Relaxed structures from a DFT study of CHCCHCHC adsorbed on Ir(111)

They can include metastable forms and reference structures, such as a clean host or a free molecule. Learned potentials proposed many of the starting structures, and made any amorphous part.

A slab (C5H3Ir96), relaxed in rev-vdW-DF2 with the first 64 atoms held:
104
Lattice="10.9144 0 0 -5.4572 9.4522 0 0 0 27.5" pbc="T T F"
Ir 1.364 0.788 6
Ir 4.093 0.788 6
Ir 6.822 0.788 6
Ir 9.55 0.788 6
Ir 0 3.151 6
Ir 2.729 3.151 6
Ir 5.457 3.151 6
Ir 8.186 3.151 6
Ir -1.364 5.514 6
Ir 1.364 5.514 6
Ir 4.093 5.514 6
Ir 6.822 5.514 6
Ir -2.729 7.877 6
Ir 0 7.877 6
Ir 2.729 7.877 6
Ir 5.457 7.877 6
Ir 0 0 8.228
Ir 2.729 0 8.228
Ir 5.457 0 8.228
Ir 8.186 0 8.228
Ir -1.364 2.363 8.228
Ir 1.364 2.363 8.228
Ir 4.093 2.363 8.228
Ir 6.822 2.363 8.228
Ir -2.729 4.726 8.228
Ir 0 4.726 8.228
Ir 2.729 4.726 8.228
Ir 5.457 4.726 8.228
Ir -4.093 7.089 8.228
Ir -1.364 7.089 8.228
Ir 1.364 7.089 8.228
Ir 4.093 7.089 8.228
Ir 0 1.575 10.456
Ir 2.729 1.575 10.456
Ir 5.457 1.575 10.456
Ir 8.186 1.575 10.456
Ir -1.364 3.938 10.456
Ir 1.364 3.938 10.456
Ir 4.093 3.938 10.456
Ir 6.822 3.938 10.456
Ir -2.729 6.301 10.456
Ir 0 6.301 10.456
Ir 2.729 6.301 10.456
Ir 5.457 6.301 10.456
Ir -4.093 8.665 10.456
Ir -1.364 8.665 10.456
Ir 1.364 8.665 10.456
Ir 4.093 8.665 10.456
Ir 1.364 0.788 12.684
Ir 4.093 0.788 12.684
Ir 6.822 0.788 12.684
Ir 9.55 0.788 12.684
Ir 0 3.151 12.684
Ir 2.729 3.151 12.684
Ir 5.457 3.151 12.684
Ir 8.186 3.151 12.684
Ir -1.364 5.514 12.684
Ir 1.364 5.514 12.684
Ir 4.093 5.514 12.684
Ir 6.822 5.514 12.684
Ir -2.729 7.877 12.684
Ir 0 7.877 12.684
Ir 2.729 7.877 12.684
Ir 5.457 7.877 12.684
Ir 2.73 0.004 14.9
Ir 5.467 0.001 14.907
Ir -1.357 2.36 14.894
Ir 1.379 2.365 14.907
Ir 4.092 2.365 14.902
Ir 6.825 2.36 14.892
Ir -2.726 4.726 14.899
Ir 0.019 4.734 14.902
Ir 2.732 4.723 14.885
Ir 5.445 4.727 14.903
Ir -1.353 7.091 14.894
Ir 1.378 7.085 14.911
Ir 4.09 7.083 14.915
Ir 6.816 7.09 14.893
Ir 2.733 9.435 14.909
Ir 5.451 9.45 14.905
Ir 2.74 1.525 17.08
Ir 0.009 1.579 17.078
Ir 5.471 1.577 17.085
Ir 8.196 1.626 17.07
Ir -1.344 3.935 17.082
Ir 6.834 3.94 17.082
Ir -2.719 6.308 17.079
Ir -0.056 6.311 17.077
Ir 5.535 6.302 17.08
Ir -4.095 8.66 17.078
Ir -1.342 8.659 17.078
Ir 1.335 3.906 17.166
Ir 4.157 3.895 17.161
Ir 2.737 6.291 17.188
Ir 1.38 8.691 17.188
Ir 4.102 8.688 17.187
C 2.755 4.624 18.409
C 2.737 8.51 18.817
C 2.75 7.119 19.008
H 2.736 9.245 19.631
C 2.763 4.907 19.817
C 2.764 6.247 20.134
H 2.77 4.102 20.556
H 2.772 6.626 21.16

A slab (C5H3Ir96), relaxed in rev-vdW-DF2 with the first 64 atoms held:
104
Lattice="10.9144 0 0 -5.4572 9.4522 0 0 0 27.5" pbc="T T F"
Ir 1.364 0.788 6
Ir 4.093 0.788 6
Ir 6.822 0.788 6
Ir 9.55 0.788 6
Ir 0 3.151 6
Ir 2.729 3.151 6
Ir 5.457 3.151 6
Ir 8.186 3.151 6
Ir -1.364 5.514 6
Ir 1.364 5.514 6
Ir 4.093 5.514 6
Ir 6.822 5.514 6
Ir -2.729 7.877 6
Ir 0 7.877 6
Ir 2.729 7.877 6
Ir 5.457 7.877 6
Ir 0 0 8.228
Ir 2.729 0 8.228
Ir 5.457 0 8.228
Ir 8.186 0 8.228
Ir -1.364 2.363 8.228
Ir 1.364 2.363 8.228
Ir 4.093 2.363 8.228
Ir 6.822 2.363 8.228
Ir -2.729 4.726 8.228
Ir 0 4.726 8.228
Ir 2.729 4.726 8.228
Ir 5.457 4.726 8.228
Ir -4.093 7.089 8.228
Ir -1.364 7.089 8.228
Ir 1.364 7.089 8.228
Ir 4.093 7.089 8.228
Ir 0 1.575 10.456
Ir 2.729 1.575 10.456
Ir 5.457 1.575 10.456
Ir 8.186 1.575 10.456
Ir -1.364 3.938 10.456
Ir 1.364 3.938 10.456
Ir 4.093 3.938 10.456
Ir 6.822 3.938 10.456
Ir -2.729 6.301 10.456
Ir 0 6.301 10.456
Ir 2.729 6.301 10.456
Ir 5.457 6.301 10.456
Ir -4.093 8.665 10.456
Ir -1.364 8.665 10.456
Ir 1.364 8.665 10.456
Ir 4.093 8.665 10.456
Ir 1.364 0.788 12.684
Ir 4.093 0.788 12.684
Ir 6.822 0.788 12.684
Ir 9.55 0.788 12.684
Ir 0 3.151 12.684
Ir 2.729 3.151 12.684
Ir 5.457 3.151 12.684
Ir 8.186 3.151 12.684
Ir -1.364 5.514 12.684
Ir 1.364 5.514 12.684
Ir 4.093 5.514 12.684
Ir 6.822 5.514 12.684
Ir -2.729 7.877 12.684
Ir 0 7.877 12.684
Ir 2.729 7.877 12.684
Ir 5.457 7.877 12.684
Ir -1.366 2.373 14.908
Ir 1.366 2.357 14.89
Ir 4.106 2.359 14.894
Ir 6.83 2.371 14.909
Ir -2.729 4.725 14.907
Ir -0.012 4.723 14.892
Ir 2.731 4.722 14.906
Ir 5.476 4.718 14.916
Ir -1.394 7.068 14.94
Ir 1.354 7.079 14.896
Ir 4.092 7.093 14.894
Ir 6.818 7.091 14.894
Ir -2.718 9.444 14.874
Ir 0.002 9.446 14.904
Ir 5.456 9.443 14.909
Ir 2.736 9.451 14.901
Ir 8.208 1.497 17.068
Ir 0.022 1.607 17.078
Ir 2.748 1.556 17.071
Ir 5.463 1.562 17.08
Ir 1.373 3.928 17.081
Ir 4.086 3.903 17.077
Ir 5.393 6.229 17.095
Ir 0.009 6.297 17.079
Ir 2.682 6.276 17.079
Ir 1.379 8.641 17.082
Ir -4.072 8.739 17.145
Ir -1.356 8.671 17.075
Ir -1.31 3.897 17.181
Ir 6.801 3.911 17.247
Ir -2.724 6.354 17.227
Ir 4.079 8.658 17.245
C 5.549 7.917 18.411
C 8.43 3.871 18.818
C 7.641 5.024 18.781
C 5.843 6.726 19.151
C -3.63 6.301 19.278
H 8.463 3.167 19.655
H 5.127 6.316 19.874
H -2.999 6.776 20.041

A slab (C5H3Ir96), relaxed in rev-vdW-DF2 with the first 64 atoms held:
104
Lattice="10.9144 0 0 -5.4572 9.4522 0 0 0 27.5" pbc="T T F"
Ir 1.364 0.788 6
Ir 4.093 0.788 6
Ir 6.822 0.788 6
Ir 9.55 0.788 6
Ir 0 3.151 6
Ir 2.729 3.151 6
Ir 5.457 3.151 6
Ir 8.186 3.151 6
Ir -1.364 5.514 6
Ir 1.364 5.514 6
Ir 4.093 5.514 6
Ir 6.822 5.514 6
Ir -2.729 7.877 6
Ir 0 7.877 6
Ir 2.729 7.877 6
Ir 5.457 7.877 6
Ir 0 0 8.228
Ir 2.729 0 8.228
Ir 5.457 0 8.228
Ir 8.186 0 8.228
Ir -1.364 2.363 8.228
Ir 1.364 2.363 8.228
Ir 4.093 2.363 8.228
Ir 6.822 2.363 8.228
Ir -2.729 4.726 8.228
Ir 0 4.726 8.228
Ir 2.729 4.726 8.228
Ir 5.457 4.726 8.228
Ir -4.093 7.089 8.228
Ir -1.364 7.089 8.228
Ir 1.364 7.089 8.228
Ir 4.093 7.089 8.228
Ir 0 1.575 10.456
Ir 2.729 1.575 10.456
Ir 5.457 1.575 10.456
Ir 8.186 1.575 10.456
Ir -1.364 3.938 10.456
Ir 1.364 3.938 10.456
Ir 4.093 3.938 10.456
Ir 6.822 3.938 10.456
Ir -2.729 6.301 10.456
Ir 0 6.301 10.456
Ir 2.729 6.301 10.456
Ir 5.457 6.301 10.456
Ir -4.093 8.665 10.456
Ir -1.364 8.665 10.456
Ir 1.364 8.665 10.456
Ir 4.093 8.665 10.456
Ir 1.364 0.788 12.684
Ir 4.093 0.788 12.684
Ir 6.822 0.788 12.684
Ir 9.55 0.788 12.684
Ir 0 3.151 12.684
Ir 2.729 3.151 12.684
Ir 5.457 3.151 12.684
Ir 8.186 3.151 12.684
Ir -1.364 5.514 12.684
Ir 1.364 5.514 12.684
Ir 4.093 5.514 12.684
Ir 6.822 5.514 12.684
Ir -2.729 7.877 12.684
Ir 0 7.877 12.684
Ir 2.729 7.877 12.684
Ir 5.457 7.877 12.684
Ir 0.007 0 14.904
Ir 2.743 0.02 14.924
Ir 5.457 0.005 14.884
Ir 8.178 0 14.889
Ir 6.795 2.337 14.93
Ir 1.374 2.358 14.898
Ir 4.094 2.357 14.904
Ir 9.539 2.351 14.9
Ir 0.004 4.716 14.894
Ir 2.736 4.717 14.907
Ir 5.46 4.711 14.895
Ir 8.17 4.711 14.894
Ir -1.359 7.092 14.893
Ir 1.359 7.094 14.901
Ir 4.095 7.083 14.886
Ir 6.82 7.086 14.897
Ir -0.005 1.564 17.081
Ir 8.215 1.578 17.083
Ir -1.381 3.929 17.079
Ir 6.826 3.929 17.078
Ir 1.313 3.95 17.066
Ir 4.083 3.997 17.142
Ir -2.735 6.28 17.077
Ir -0.002 6.252 17.071
Ir 2.737 6.319 17.079
Ir 5.466 6.294 17.076
Ir -1.412 8.575 17.114
Ir -4.098 8.653 17.084
Ir 4.108 8.656 17.084
Ir 2.694 1.588 17.229
Ir 1.451 8.603 17.165
Ir 5.453 1.581 17.292
C 0.087 9.282 18.38
C 3.43 3.054 18.79
C 4.144 1.85 18.893
H 2.801 3.463 19.589
C -0.456 9.26 19.713
C 4.229 0.904 19.982
H -0.306 8.411 20.382
H 3.672 1.054 20.91

A slab (C5H3Ir96), relaxed in rev-vdW-DF2 with the first 64 atoms held:
104
Lattice="10.9144 0 0 -5.4572 9.4522 0 0 0 27.5" pbc="T T F"
Ir 1.364 0.788 6
Ir 4.093 0.788 6
Ir 6.822 0.788 6
Ir 9.55 0.788 6
Ir 0 3.151 6
Ir 2.729 3.151 6
Ir 5.457 3.151 6
Ir 8.186 3.151 6
Ir -1.364 5.514 6
Ir 1.364 5.514 6
Ir 4.093 5.514 6
Ir 6.822 5.514 6
Ir -2.729 7.877 6
Ir 0 7.877 6
Ir 2.729 7.877 6
Ir 5.457 7.877 6
Ir 0 0 8.228
Ir 2.729 0 8.228
Ir 5.457 0 8.228
Ir 8.186 0 8.228
Ir -1.364 2.363 8.228
Ir 1.364 2.363 8.228
Ir 4.093 2.363 8.228
Ir 6.822 2.363 8.228
Ir -2.729 4.726 8.228
Ir 0 4.726 8.228
Ir 2.729 4.726 8.228
Ir 5.457 4.726 8.228
Ir -4.093 7.089 8.228
Ir -1.364 7.089 8.228
Ir 1.364 7.089 8.228
Ir 4.093 7.089 8.228
Ir 0 1.575 10.456
Ir 2.729 1.575 10.456
Ir 5.457 1.575 10.456
Ir 8.186 1.575 10.456
Ir -1.364 3.938 10.456
Ir 1.364 3.938 10.456
Ir 4.093 3.938 10.456
Ir 6.822 3.938 10.456
Ir -2.729 6.301 10.456
Ir 0 6.301 10.456
Ir 2.729 6.301 10.456
Ir 5.457 6.301 10.456
Ir -4.093 8.665 10.456
Ir -1.364 8.665 10.456
Ir 1.364 8.665 10.456
Ir 4.093 8.665 10.456
Ir 1.364 0.788 12.684
Ir 4.093 0.788 12.684
Ir 6.822 0.788 12.684
Ir 9.55 0.788 12.684
Ir 0 3.151 12.684
Ir 2.729 3.151 12.684
Ir 5.457 3.151 12.684
Ir 8.186 3.151 12.684
Ir -1.364 5.514 12.684
Ir 1.364 5.514 12.684
Ir 4.093 5.514 12.684
Ir 6.822 5.514 12.684
Ir -2.729 7.877 12.684
Ir 0 7.877 12.684
Ir 2.729 7.877 12.684
Ir 5.457 7.877 12.684
Ir 1.356 2.352 14.893
Ir 4.108 2.353 14.896
Ir 6.835 2.356 14.908
Ir 9.548 2.353 14.912
Ir 0 4.72 14.89
Ir 2.73 4.722 14.894
Ir 5.459 4.723 14.891
Ir 8.189 4.71 14.904
Ir -1.357 7.077 14.9
Ir 1.373 7.094 14.919
Ir 4.096 7.095 14.917
Ir 6.823 7.078 14.899
Ir -2.726 9.44 14.901
Ir 0.018 9.45 14.901
Ir 2.732 9.444 14.897
Ir 5.446 9.442 14.9
Ir 0.069 1.55 17.077
Ir 2.74 1.56 17.074
Ir 5.41 1.559 17.075
Ir 1.365 3.916 17.074
Ir 4.112 3.915 17.074
Ir 2.739 6.227 17.068
Ir -2.721 6.339 17.084
Ir -0.004 6.269 17.078
Ir 5.48 6.269 17.085
Ir -1.335 8.644 17.079
Ir -4.093 8.65 17.078
Ir 8.197 1.588 17.212
Ir -1.326 3.945 17.188
Ir 6.807 3.956 17.189
Ir 1.381 8.626 17.179
Ir 4.106 8.622 17.176
C 8.19 3.238 18.472
C 2.744 8.777 18.801
C 8.197 0.716 19.009
H 2.745 8.037 19.611
C 8.195 2.915 19.868
C 8.197 1.566 20.153
H 8.194 3.698 20.629
H 8.199 1.167 21.171

A slab (C5H3Ir96), relaxed in rev-vdW-DF2 with the first 64 atoms held:
104
Lattice="10.9144 0 0 -5.4572 9.4522 0 0 0 27.5" pbc="T T F"
Ir 1.364 0.788 6
Ir 4.093 0.788 6
Ir 6.822 0.788 6
Ir 9.55 0.788 6
Ir 0 3.151 6
Ir 2.729 3.151 6
Ir 5.457 3.151 6
Ir 8.186 3.151 6
Ir -1.364 5.514 6
Ir 1.364 5.514 6
Ir 4.093 5.514 6
Ir 6.822 5.514 6
Ir -2.729 7.877 6
Ir 0 7.877 6
Ir 2.729 7.877 6
Ir 5.457 7.877 6
Ir 0 0 8.228
Ir 2.729 0 8.228
Ir 5.457 0 8.228
Ir 8.186 0 8.228
Ir -1.364 2.363 8.228
Ir 1.364 2.363 8.228
Ir 4.093 2.363 8.228
Ir 6.822 2.363 8.228
Ir -2.729 4.726 8.228
Ir 0 4.726 8.228
Ir 2.729 4.726 8.228
Ir 5.457 4.726 8.228
Ir -4.093 7.089 8.228
Ir -1.364 7.089 8.228
Ir 1.364 7.089 8.228
Ir 4.093 7.089 8.228
Ir 0 1.575 10.456
Ir 2.729 1.575 10.456
Ir 5.457 1.575 10.456
Ir 8.186 1.575 10.456
Ir -1.364 3.938 10.456
Ir 1.364 3.938 10.456
Ir 4.093 3.938 10.456
Ir 6.822 3.938 10.456
Ir -2.729 6.301 10.456
Ir 0 6.301 10.456
Ir 2.729 6.301 10.456
Ir 5.457 6.301 10.456
Ir -4.093 8.665 10.456
Ir -1.364 8.665 10.456
Ir 1.364 8.665 10.456
Ir 4.093 8.665 10.456
Ir 1.364 0.788 12.684
Ir 4.093 0.788 12.684
Ir 6.822 0.788 12.684
Ir 9.55 0.788 12.684
Ir 0 3.151 12.684
Ir 2.729 3.151 12.684
Ir 5.457 3.151 12.684
Ir 8.186 3.151 12.684
Ir -1.364 5.514 12.684
Ir 1.364 5.514 12.684
Ir 4.093 5.514 12.684
Ir 6.822 5.514 12.684
Ir -2.729 7.877 12.684
Ir 0 7.877 12.684
Ir 2.729 7.877 12.684
Ir 5.457 7.877 12.684
Ir 5.452 0.001 14.893
Ir 8.197 0.002 14.894
Ir 1.369 2.346 14.909
Ir -1.355 2.364 14.906
Ir 4.086 2.361 14.905
Ir 6.823 2.367 14.9
Ir -2.729 4.729 14.902
Ir 0.003 4.723 14.892
Ir 2.736 4.723 14.895
Ir 5.471 4.728 14.907
Ir -4.09 7.087 14.885
Ir -1.377 7.091 14.903
Ir 1.366 7.088 14.899
Ir 4.111 7.097 14.902
Ir -5.444 9.449 14.911
Ir -2.732 9.446 14.915
Ir 5.456 1.571 17.078
Ir 8.209 1.569 17.078
Ir -1.351 3.94 17.085
Ir 4.101 3.942 17.078
Ir 6.833 3.888 17.08
Ir 1.375 3.989 17.07
Ir 0.013 6.303 17.082
Ir 2.749 6.299 17.082
Ir -1.287 8.665 17.08
Ir 1.374 8.671 17.079
Ir 4.037 8.674 17.076
Ir 0.016 1.603 17.188
Ir 2.737 1.597 17.189
Ir -2.665 6.258 17.162
Ir 5.428 6.268 17.165
Ir -4.085 8.654 17.188
C 6.848 6.987 18.409
C 1.371 1.421 18.817
C 1.386 0.03 19.008
H 1.375 2.157 19.63
C -4.061 7.271 19.818
C -4.057 8.611 20.135
H 6.857 6.464 20.554
H -4.047 8.989 21.16
